Relaxed structures from a DFT study of these cases:
- the etch step (*Si)3SiCl + H(g) → Si-H-Si, with the radical bridging the two atoms whose bond has parted (H• breaking the Si-Si back bond) on Si(111), with one Cl on each top Si atom
- the etch step H(g) → H (on its neighbour Si), with none of the surface's bonds parted (the first reaction of H• near the Si-Si back bond of (*Si)3SiCl) on Si(111), with one Cl on each top Si atom

They can include metastable forms and reference structures, such as a clean host or a free molecule. Learned potentials proposed many of the starting structures, and made any amorphous part.

A slab (Cl9H10Si54, net moment 1 μB), relaxed in r2SCAN+rVV10 with the first 27 atoms held:
73
Lattice="11.531 0 0 -5.7655 9.9861 0 0 0 25" pbc="T T F"
H 1.921 1.11 6
H 5.765 1.11 6
H 9.609 1.11 6
H 0 4.439 6
H 3.843 4.439 6
H 7.687 4.439 6
H -1.922 7.767 6
H 1.921 7.767 6
H 5.765 7.767 6
Si 1.922 1.11 7.495
Si 5.765 1.11 7.495
Si 9.609 1.11 7.495
Si 0 4.438 7.495
Si 3.844 4.438 7.495
Si 7.687 4.438 7.495
Si -1.922 7.767 7.495
Si 1.922 7.767 7.495
Si 5.766 7.767 7.495
Si 0 0 8.28
Si 3.844 0 8.28
Si 7.687 0 8.28
Si -1.922 3.329 8.28
Si 1.922 3.329 8.28
Si 5.766 3.329 8.28
Si -3.844 6.657 8.28
Si 0 6.657 8.28
Si 3.844 6.657 8.28
Si 0.001 -0.001 10.628
Si 3.844 -0.001 10.629
Si 7.688 -0.001 10.628
Si -1.922 3.328 10.628
Si 1.923 3.328 10.628
Si 5.766 3.328 10.629
Si -3.843 6.657 10.628
Si 0.001 6.657 10.628
Si 3.844 6.657 10.628
Si 0.001 2.218 11.415
Si 3.845 2.218 11.415
Si 7.688 2.218 11.415
Si -1.921 5.547 11.415
Si 1.923 5.547 11.415
Si 5.767 5.547 11.415
Si -3.842 8.876 11.415
Si 0.001 8.876 11.416
Si 3.845 8.876 11.415
Si 0.001 2.218 13.769
Si 3.846 2.217 13.77
Si 7.689 2.218 13.771
Si -1.922 5.547 13.77
Si 1.923 5.547 13.77
Si 5.767 5.547 13.77
Si -3.843 8.875 13.77
Si 0.001 8.875 13.771
Si 3.845 8.876 13.771
Si 1.923 1.108 14.54
Si 5.768 1.108 14.542
Si 9.612 1.109 14.541
Si 0.001 4.437 14.539
Si 3.846 4.437 14.539
Si 7.689 4.437 14.541
Si -1.92 7.766 14.54
Si 1.924 7.766 14.541
Si 5.767 7.766 14.541
Cl 1.923 1.11 16.602
Cl 5.768 1.108 16.603
Cl 9.614 1.11 16.602
Cl 0.003 4.436 16.602
Cl 3.85 4.438 16.601
Cl 7.69 4.437 16.602
Cl -1.919 7.765 16.602
Cl 1.924 7.763 16.603
Cl 5.769 7.767 16.602
H 1.909 3.33 18.73

A slab (Cl9H10Si54, net moment 1 μB), relaxed in r2SCAN+rVV10 with the first 27 atoms held:
73
Lattice="11.531 0 0 -5.7655 9.9861 0 0 0 25" pbc="T T F"
H 1.921 1.11 6
H 5.765 1.11 6
H 9.609 1.11 6
H 0 4.439 6
H 3.843 4.439 6
H 7.687 4.439 6
H -1.922 7.767 6
H 1.921 7.767 6
H 5.765 7.767 6
Si 1.922 1.11 7.495
Si 5.765 1.11 7.495
Si 9.609 1.11 7.495
Si 0 4.438 7.495
Si 3.844 4.438 7.495
Si 7.687 4.438 7.495
Si -1.922 7.767 7.495
Si 1.922 7.767 7.495
Si 5.766 7.767 7.495
Si 0 0 8.28
Si 3.844 0 8.28
Si 7.687 0 8.28
Si -1.922 3.329 8.28
Si 1.922 3.329 8.28
Si 5.766 3.329 8.28
Si -3.844 6.657 8.28
Si 0 6.657 8.28
Si 3.844 6.657 8.28
Si 0 0 10.628
Si 3.844 0 10.628
Si 7.687 0 10.628
Si -1.922 3.328 10.629
Si 1.922 3.329 10.629
Si 5.766 3.329 10.628
Si -3.844 6.658 10.629
Si 0 6.657 10.628
Si 3.844 6.657 10.628
Si 0.001 2.219 11.415
Si 3.845 2.219 11.415
Si 7.688 2.219 11.415
Si -1.921 5.547 11.415
Si 1.922 5.548 11.415
Si 5.766 5.548 11.415
Si -3.843 8.876 11.415
Si 0.001 8.876 11.416
Si 3.844 8.876 11.415
Si 0 2.218 13.77
Si 3.844 2.219 13.77
Si 7.688 2.219 13.77
Si -1.921 5.548 13.77
Si 1.922 5.547 13.77
Si 5.766 5.548 13.77
Si -3.843 8.876 13.77
Si 0.001 8.876 13.771
Si 3.843 8.876 13.77
Si 1.923 1.109 14.541
Si 5.766 1.109 14.541
Si 9.61 1.109 14.541
Si 0.001 4.437 14.541
Si 3.844 4.438 14.539
Si 7.688 4.438 14.54
Si -1.921 7.766 14.541
Si 1.923 7.766 14.541
Si 5.766 7.767 14.54
Cl 1.924 1.108 16.603
Cl 5.768 1.109 16.603
Cl 9.611 1.109 16.602
Cl 0.001 4.437 16.602
Cl 3.844 4.436 16.602
Cl 7.688 4.439 16.602
Cl -1.921 7.766 16.603
Cl 1.926 7.765 16.603
Cl 5.768 7.767 16.602
H 5.725 5.565 18.728

A slab (Cl9H10Si54, net moment 1 μB), relaxed in r2SCAN+rVV10 with the first 27 atoms held:
73
Lattice="11.531 0 0 -5.7655 9.9861 0 0 0 25" pbc="T T F"
H 1.921 1.11 6
H 5.765 1.11 6
H 9.609 1.11 6
H 0 4.439 6
H 3.843 4.439 6
H 7.687 4.439 6
H -1.922 7.767 6
H 1.921 7.767 6
H 5.765 7.767 6
Si 1.922 1.11 7.495
Si 5.765 1.11 7.495
Si 9.609 1.11 7.495
Si 0 4.438 7.495
Si 3.844 4.438 7.495
Si 7.687 4.438 7.495
Si -1.922 7.767 7.495
Si 1.922 7.767 7.495
Si 5.766 7.767 7.495
Si 0 0 8.28
Si 3.844 0 8.28
Si 7.687 0 8.28
Si -1.922 3.329 8.28
Si 1.922 3.329 8.28
Si 5.766 3.329 8.28
Si -3.844 6.657 8.28
Si 0 6.657 8.28
Si 3.844 6.657 8.28
Si 0.001 0 10.629
Si 3.844 0 10.628
Si 7.688 0 10.628
Si -1.921 3.329 10.628
Si 1.923 3.329 10.628
Si 5.766 3.329 10.628
Si -3.843 6.657 10.628
Si 0.001 6.657 10.629
Si 3.845 6.657 10.629
Si 0.002 2.219 11.415
Si 3.845 2.218 11.416
Si 7.689 2.219 11.414
Si -1.92 5.547 11.415
Si 1.923 5.547 11.415
Si 5.767 5.547 11.415
Si -3.842 8.876 11.415
Si 0.001 8.876 11.414
Si 3.845 8.876 11.415
Si 0.002 2.219 13.77
Si 3.845 2.218 13.772
Si 7.689 2.219 13.769
Si -1.92 5.547 13.77
Si 1.924 5.547 13.771
Si 5.767 5.547 13.77
Si -3.842 8.876 13.77
Si 0.001 8.876 13.769
Si 3.845 8.877 13.771
Si 1.924 1.108 14.542
Si 5.768 1.108 14.541
Si 9.612 1.11 14.54
Si 0.002 4.438 14.541
Si 3.846 4.437 14.541
Si 7.69 4.437 14.54
Si -1.92 7.766 14.541
Si 1.923 7.766 14.54
Si 5.768 7.766 14.54
Cl 1.923 1.107 16.604
Cl 5.772 1.106 16.603
Cl 9.612 1.114 16.602
Cl 0.002 4.437 16.603
Cl 3.847 4.439 16.603
Cl 7.69 4.437 16.602
Cl -1.918 7.766 16.602
Cl 1.921 7.77 16.602
Cl 5.77 7.768 16.602
H 3.764 8.91 18.741

A slab (Cl9H10Si54), relaxed in r2SCAN+rVV10 with the first 27 atoms held:
73
Lattice="11.531 0 0 -5.7655 9.9861 0 0 0 25" pbc="T T F"
H 1.921 1.11 6
H 5.765 1.11 6
H 9.609 1.11 6
H 0 4.439 6
H 3.843 4.439 6
H 7.687 4.439 6
H -1.922 7.767 6
H 1.921 7.767 6
H 5.765 7.767 6
Si 1.922 1.11 7.495
Si 5.765 1.11 7.495
Si 9.609 1.11 7.495
Si 0 4.438 7.495
Si 3.844 4.438 7.495
Si 7.687 4.438 7.495
Si -1.922 7.767 7.495
Si 1.922 7.767 7.495
Si 5.766 7.767 7.495
Si 0 0 8.28
Si 3.844 0 8.28
Si 7.687 0 8.28
Si -1.922 3.329 8.28
Si 1.922 3.329 8.28
Si 5.766 3.329 8.28
Si -3.844 6.657 8.28
Si 0 6.657 8.28
Si 3.844 6.657 8.28
Si 0.005 0.004 10.628
Si 7.694 0.005 10.626
Si -1.92 3.332 10.63
Si 1.916 3.338 10.631
Si 5.773 3.341 10.632
Si -3.84 6.664 10.631
Si 0.007 6.656 10.631
Si 3.849 6.671 10.63
Si -1.91 9.973 10.613
Si 3.846 2.201 11.343
Si 0.004 2.221 11.412
Si 7.691 2.223 11.41
Si -1.916 5.549 11.416
Si 1.939 5.549 11.411
Si 5.768 5.559 11.408
Si -3.834 8.885 11.406
Si 0.015 8.876 11.403
Si 3.854 8.888 11.408
Si 3.817 1.85 13.637
Si -0.011 2.229 13.765
Si 7.68 2.24 13.763
Si -1.906 5.556 13.772
Si 1.881 5.602 13.766
Si 5.845 5.632 13.759
Si -3.825 8.882 13.755
Si 0.012 8.869 13.753
Si 3.848 8.894 13.759
H 3.915 3.357 14.204
Si 5.806 1.068 14.538
Si 9.6 1.122 14.53
Si -1.908 7.774 14.539
Si 1.924 7.799 14.534
Si 5.787 7.819 14.524
Si 1.867 1.071 14.554
Si 0.009 4.435 14.554
Si 7.709 4.448 14.55
Si 3.884 4.883 14.679
Cl 1.956 1.141 16.609
Cl 9.61 1.118 16.595
Cl 5.724 1.152 16.594
Cl 0.021 4.441 16.615
Cl 7.695 4.448 16.612
Cl -1.903 7.783 16.601
Cl 1.913 7.811 16.598
Cl 5.807 7.822 16.589
Cl 3.858 4.648 16.701

A slab (Cl9H10Si54, net moment 1 μB), relaxed in r2SCAN+rVV10 with the first 27 atoms held:
73
Lattice="11.531 0 0 -5.7655 9.9861 0 0 0 25" pbc="T T F"
H 1.921 1.11 6
H 5.765 1.11 6
H 9.609 1.11 6
H 0 4.439 6
H 3.843 4.439 6
H 7.687 4.439 6
H -1.922 7.767 6
H 1.921 7.767 6
H 5.765 7.767 6
Si 1.922 1.11 7.495
Si 5.765 1.11 7.495
Si 9.609 1.11 7.495
Si 0 4.438 7.495
Si 3.844 4.438 7.495
Si 7.687 4.438 7.495
Si -1.922 7.767 7.495
Si 1.922 7.767 7.495
Si 5.766 7.767 7.495
Si 0 0 8.28
Si 3.844 0 8.28
Si 7.687 0 8.28
Si -1.922 3.329 8.28
Si 1.922 3.329 8.28
Si 5.766 3.329 8.28
Si -3.844 6.657 8.28
Si 0 6.657 8.28
Si 3.844 6.657 8.28
Si 3.845 0.009 10.633
Si 11.526 0.003 10.629
Si 1.92 3.327 10.634
Si 5.767 3.334 10.629
Si 9.609 3.323 10.629
Si -3.844 6.657 10.613
Si 0.009 6.653 10.633
Si 3.849 6.656 10.629
Si 1.919 9.984 10.629
Si 0 2.219 11.431
Si 3.847 2.233 11.429
Si 7.684 2.216 11.417
Si -1.928 5.548 11.392
Si 1.937 5.542 11.429
Si 5.769 5.549 11.422
Si -3.846 8.871 11.392
Si -0.002 8.874 11.417
Si 3.84 8.875 11.416
Si -1.983 5.539 13.734
Si -3.881 8.825 13.733
Si 0.008 2.223 13.792
Si 3.842 2.179 13.785
Si 7.679 2.202 13.772
Si 5.741 5.532 13.763
Si 1.891 5.565 13.784
Si -0.023 8.861 13.773
Si 3.826 8.878 13.772
Si 1.912 1.036 14.523
Si 9.61 1.11 14.547
Si 7.646 4.418 14.539
Si -0.065 4.466 14.522
Si -1.953 7.747 14.528
Si 5.728 7.739 14.539
Si 5.763 1.089 14.555
Si 1.906 7.773 14.555
Si 3.266 4.102 15.001
H 2.195 3.485 15.825
Cl 4.458 4.787 16.541
Cl 1.932 0.92 16.586
Cl 5.761 1.11 16.617
Cl 9.603 1.105 16.609
Cl 7.8 4.429 16.592
Cl -0.155 4.542 16.585
Cl -1.934 7.758 16.588
Cl 1.923 7.758 16.616
Cl 5.813 7.866 16.593
